Relaxed crystal structures

Y3CuGeS7 (P63), relaxed in r2SCANh:
{"group": "P6_3", "cell": {"a": 9.834, "c": 5.849}, "sites": [["Y", "6c", 0.136, 0.3583, 0], ["Cu", "2a", 0, 0, 0.4321], ["Ge", "2b", "1/3", "2/3", 0.5814], ["S", "2b", "1/3", "2/3", 0.2077], ["S", "6c", 0.1015, 0.2586, 0.4538], ["S", "6c", 0.0992, 0.5772, 0.7404]]}

Lu3CuBS6Cl (P63mc), relaxed in r2SCANh:
{"group": "P6_3mc", "cell": {"a": 9.313, "c": 6.419}, "sites": [["Lu", "6c", 0.1793, 0.8207, 0], ["Cu", "2a", 0, 0, 0.1497], ["B", "2b", "1/3", "2/3", 0.2825], ["S", "6c", 0.135, 0.865, 0.6009], ["S", "6c", 0.4455, 0.5545, 0.2523], ["Cl", "2b", "1/3", "2/3", 0.7949]]}

CaCuSc(CN2)3 (P63), relaxed in r2SCANh:
{"group": "P6_3", "cell": {"a": 6.077, "c": 9.824}, "sites": [["Cu", "2a", 0, 0, 0.09], ["Sc", "2b", "1/3", "2/3", -0.0052], ["Ca", "2b", "1/3", "2/3", 0.5066], ["N", "6c", 0.31, 0.9605, 0.1228], ["C", "6c", 0.3578, -0.0108, 0.2463], ["N", "6c", 0.4072, 0.0191, 0.3661]]}

NaCuHf(CN2)3 (P63), relaxed in r2SCANh:
{"group": "P6_3", "cell": {"a": 6.095, "c": 9.722}, "sites": [["Cu", "2a", 0, 0, 0.09], ["Hf", "2b", "1/3", "2/3", -0.0012], ["Na", "2b", "1/3", "2/3", 0.51], ["N", "6c", 0.2929, 0.9391, 0.128], ["C", "6c", 0.3496, -0.0155, 0.2509], ["N", "6c", 0.4052, 0.0294, 0.3706]]}

KCuHf(CN2)3 (P63), relaxed in r2SCANh:
{"group": "P6_3", "cell": {"a": 6.425, "c": 9.388}, "sites": [["Cu", "2a", 0, 0, 0.097], ["Hf", "2b", "1/3", "2/3", -0.0147], ["K", "2b", "1/3", "2/3", 0.5466], ["N", "6c", 0.2371, 0.8822, 0.1249], ["C", "6c", 0.3288, -0.0424, 0.2432], ["N", "6c", 0.4254, 0.0378, 0.3558]]}

KCuTh(CN2)3 (P63), relaxed in r2SCANh:
{"group": "P6_3", "cell": {"a": 6.681, "c": 10.094}, "sites": [["Cu", "2a", 0, 0, 0.113], ["Th", "2b", "1/3", "2/3", -0.0067], ["K", "2b", "1/3", "2/3", 0.543], ["N", "6c", 0.2445, 0.9098, 0.1368], ["C", "6c", 0.3271, -0.0378, 0.2496], ["N", "6c", 0.4133, 0.0167, 0.3584]]}

Th2(CN2)N2 (P-3m1), relaxed in r2SCANh:
{"group": "P-3m1", "cell": {"a": 3.965, "c": 8.404}, "sites": [["Th", "2d", "1/3", "2/3", 0.1748], ["N", "2d", "1/3", "2/3", 0.8945], ["N", "2c", 0, 0, 0.3542], ["C", "1b", 0, 0, 0.5]]}

CsCuTh(CN2)3 (P63), relaxed in r2SCANh:
{"group": "P6_3", "cell": {"a": 6.851, "c": 9.957}, "sites": [["Cu", "2a", 0, 0, 0.115], ["Th", "2b", "1/3", "2/3", -0.0113], ["Cs", "2b", "1/3", "2/3", 0.5647], ["N", "6c", 0.2067, 0.8688, 0.1399], ["C", "6c", 0.3029, -0.0527, 0.2483], ["N", "6c", 0.4065, 0.0328, 0.3503]]}

BaCuSc(CN2)3 (P63), relaxed in r2SCANh:
{"group": "P6_3", "cell": {"a": 6.452, "c": 9.414}, "sites": [["Cu", "2a", 0, 0, 0.097], ["Sc", "2b", "1/3", "2/3", -0.0197], ["Ba", "2b", "1/3", "2/3", 0.5533], ["N", "6c", 0.2338, 0.8823, 0.1219], ["C", "6c", 0.325, -0.0539, 0.2412], ["N", "6c", 0.4303, 0.0226, 0.352]]}

KCuZr(CN2)3 (P63), relaxed in r2SCANh:
{"group": "P6_3", "cell": {"a": 6.439, "c": 9.454}, "sites": [["Cu", "2a", 0, 0, 0.097], ["Zr", "2b", "1/3", "2/3", -0.0159], ["K", "2b", "1/3", "2/3", 0.5461], ["N", "6c", 0.2357, 0.883, 0.1247], ["C", "6c", 0.3275, -0.0435, 0.2424], ["N", "6c", 0.4245, 0.0352, 0.3543]]}

Lu3CuSiS7 (P63), relaxed in PBEsol:
{"group": "P6_3", "cell": {"a": 9.592, "c": 5.583}, "sites": [["Lu", "6c", 0.1324, 0.3579, 0], ["Cu", "2a", 0, 0, 0.447], ["Si", "2b", "1/3", "2/3", 0.587], ["S", "2b", "1/3", "2/3", 0.2099], ["S", "6c", 0.0999, 0.2626, 0.4678], ["S", "6c", 0.1004, 0.5793, 0.7421]]}
